Relaxed crystal structures

ZrTi2N (C2/m), relaxed in r2SCAN:
{"group": "C2/m", "cell": {"a": 16.379, "b": 3.044, "c": 4.86, "beta": 87.8}, "sites": [["Ti", "4i", 0.1217, 0, 0.2458], ["Zr", "4i", 0.44, 0, 0.2593], ["Ti", "4i", 0.7753, 0, 0.2411], ["N", "4i", 0.3292, 0, -0.0019]]}
